Relaxed point defects in LuGeSbO6 (P312)

Each is one defect in a periodic cell, named by the atoms that it adds and removes. Nearby atoms may have rearranged, and its site needn't be the most stable one. Unless it was free, the lattice is the bulk crystal's, which may come from another functional.

One interstitial H atom (Ge8HLu8O48Sb8, charge +1), loosely relaxed in r2SCAN:
73
Lattice="0 0 9.5717 5.0602 8.7646 0 -5.0602 8.7646 0" pbc="T T T"
O 0.903 1.597 1.284
O 3.394 5.969 1.291
O -4.088 7.212 1.291
O 0.97 7.203 1.298
O -1.802 8.694 1.318
O 3.254 8.718 1.311
O 0.89 10.354 1.296
O -1.578 11.592 1.298
O 0.735 13.089 1.279
O -1.564 2.862 1.377
O 0.66 4.327 1.372
O -1.653 5.931 1.377
Ge 0.016 11.677 2.333
Sb 0.011 14.602 2.323
Ge 0.034 2.854 2.367
Sb 0.023 5.882 2.39
Ge -2.529 7.301 2.39
Ge 2.55 7.297 2.369
Sb -2.505 10.212 2.374
Sb 2.536 10.211 2.388
O -0.845 1.581 3.445
O 1.591 2.829 3.44
O -3.413 5.987 3.437
O 1.675 5.963 3.447
O 4.115 7.179 3.424
O -3.238 8.717 3.441
O 1.828 8.7 3.443
O -0.855 10.378 3.434
O 1.576 11.577 3.436
O -0.657 13.094 3.419
O -0.945 7.211 3.461
O -0.644 4.333 3.643
H -0.1 4.296 4.539
Lu -0.004 8.791 4.777
Lu -2.402 13.143 4.759
Lu 2.327 13.147 4.815
Lu -0.01 17.478 4.775
O 0.63 4.33 5.929
O 0.841 1.581 6.073
O -1.621 2.839 6.074
O -1.699 5.958 6.076
O 3.394 5.99 6.103
O -4.129 7.175 6.112
O 0.933 7.215 6.07
O -1.839 8.697 6.089
O 3.22 8.717 6.092
O 0.846 10.384 6.105
O -1.591 11.573 6.103
O 0.619 13.095 6.13
Ge -0.03 2.899 7.117
Sb -0.022 5.844 7.111
Ge 2.505 7.305 7.15
Sb -2.557 10.205 7.146
Ge -2.547 7.285 7.161
Sb 2.507 10.225 7.158
Ge -0.036 11.67 7.211
Sb -0.035 14.611 7.22
O -0.892 1.61 8.221
O 1.551 2.847 8.166
O -0.687 4.325 8.177
O 1.637 5.948 8.176
O -3.411 5.964 8.243
O -0.969 7.182 8.219
O 4.069 7.217 8.248
O -3.258 8.704 8.221
O 1.797 8.71 8.216
O -0.908 10.35 8.241
O 1.561 11.592 8.24
O -0.75 13.09 8.263
Lu -2.495 4.371 9.54
Lu 2.479 4.37 9.549
Lu -0.006 8.754 9.539
Lu 5.056 8.762 9.541

One interstitial H atom (Ge8HLu8O48Sb8, charge -1), loosely relaxed in r2SCAN:
73
Lattice="0 0 9.5717 5.0602 8.7646 0 -5.0602 8.7646 0" pbc="T T T"
Lu 2.504 13.179 0.016
O -1.686 5.999 1.35
O 3.381 5.983 1.31
O 0.935 7.255 1.3
O 3.27 8.755 1.316
O 0.871 10.382 1.336
O 0.677 13.102 1.329
O 0.859 1.613 1.396
O -1.583 2.892 1.375
O 0.719 4.352 1.357
O -4.123 7.222 1.354
O -1.868 8.725 1.362
O -1.594 11.571 1.365
Ge 2.531 7.338 2.335
Ge 0.001 2.949 2.432
Sb -0.007 5.883 2.365
Ge -2.559 7.31 2.438
Sb 2.533 10.252 2.393
Ge -0.009 11.683 2.397
Sb -0.026 14.612 2.393
Sb -2.544 10.225 2.464
O 1.642 6.053 3.434
O 4.075 7.207 3.447
O 1.836 8.733 3.439
O -0.894 1.644 3.493
O 1.579 2.847 3.518
O -0.655 4.383 3.495
O -3.423 5.971 3.473
O -0.961 7.218 3.465
O -3.271 8.718 3.51
O -0.851 10.339 3.475
O 1.56 11.615 3.475
O -0.743 13.109 3.456
Lu -2.471 4.385 4.821
Lu 2.377 4.518 4.802
Lu 0.036 8.728 4.828
Lu 4.992 8.755 4.822
H -0.443 12.284 5.065
O -1.115 11.996 5.729
O 3.417 6.015 6.131
O 0.965 7.13 6.127
O -4.105 7.225 6.116
O -1.726 8.544 6.065
O 3.165 8.702 6.134
O 0.877 10.374 6.14
O 0.529 1.508 6.18
O 0.686 4.292 6.183
O -1.65 5.924 6.169
O 3.403 11.626 6.206
O 0.919 13.178 6.243
Sb -2.575 10.269 7.002
Sb -0.01 5.815 7.245
Ge -2.506 7.314 7.184
Ge 2.519 7.291 7.227
Sb 2.502 10.206 7.231
Ge 0.059 11.719 7.243
Sb 0.022 14.646 7.2
Ge -0.067 2.883 7.277
O -3.189 8.746 8.206
O -0.726 13.13 8.233
O -0.762 4.346 8.309
O 1.674 5.949 8.278
O -3.413 6.05 8.313
O -0.941 7.191 8.296
O 4.113 7.245 8.267
O 1.762 8.688 8.267
O -0.789 10.447 8.274
O 1.6 11.596 8.317
O 1.42 2.826 8.38
O 4.092 10.353 8.363
Lu -4.97 8.803 9.548
Lu -0.088 8.835 9.546
Lu -2.555 13.06 9.558

One interstitial H atom (Ge8HLu8O48Sb8, atomic moments summing to 0.9 μB), loosely relaxed in r2SCAN:
73
Lattice="0 0 9.5717 5.0602 8.7646 0 -5.0602 8.7646 0" pbc="T T T"
O 0.889 1.577 1.294
O 0.696 4.244 1.321
O -1.726 6.021 1.272
O 3.417 5.975 1.278
O -4.116 7.235 1.287
O 1.01 7.233 1.284
O -1.824 8.74 1.283
O 3.256 8.722 1.302
O 0.883 10.354 1.299
O -1.576 11.608 1.303
O 0.736 13.089 1.282
O -1.58 2.861 1.38
Ge 0.015 11.681 2.336
Sb 0.02 14.61 2.324
Ge 0.025 2.855 2.376
Sb 0.014 5.891 2.391
Ge -2.533 7.328 2.362
Ge 2.564 7.297 2.375
Sb -2.515 10.227 2.371
Sb 2.536 10.205 2.387
O -0.842 1.519 3.421
O -3.4 5.989 3.421
O 4.15 7.202 3.417
O -3.267 8.737 3.423
O 1.831 8.706 3.449
O -0.863 10.392 3.434
O 1.57 11.569 3.44
O -0.645 13.102 3.426
O 1.595 2.823 3.455
O 1.781 5.982 3.468
O -1.006 7.341 3.454
O -0.717 4.115 3.722
H -0.137 4.101 4.561
Lu -2.414 13.155 4.745
Lu -0.01 8.789 4.759
Lu 2.336 13.15 4.797
Lu 0.003 17.485 4.767
O 0.661 4.316 5.977
O 0.838 1.583 6.088
O -1.622 2.841 6.097
O -1.689 5.959 6.07
O 3.398 5.992 6.105
O -4.125 7.168 6.103
O 0.939 7.217 6.068
O -1.845 8.707 6.086
O 3.226 8.724 6.097
O 0.845 10.387 6.11
O -1.591 11.578 6.11
O 0.625 13.092 6.13
Ge -0.026 2.902 7.141
Sb -0.014 5.842 7.109
Ge 2.51 7.311 7.147
Ge -2.544 7.288 7.152
Sb -2.554 10.209 7.153
Sb 2.505 10.229 7.165
Ge -0.036 11.673 7.214
Sb -0.032 14.607 7.216
O -0.896 1.613 8.235
O 1.554 2.836 8.189
O -0.691 4.335 8.186
O -3.407 5.966 8.233
O 1.641 5.959 8.18
O -0.96 7.195 8.198
O 4.076 7.222 8.242
O -3.263 8.7 8.214
O 1.796 8.711 8.215
O -0.903 10.347 8.245
O 1.558 11.594 8.247
O -0.747 13.092 8.265
Lu -2.486 4.391 9.562
Lu 2.472 4.379 9.568
Lu -0.005 8.739 9.557
Lu 5.055 8.768 9.551
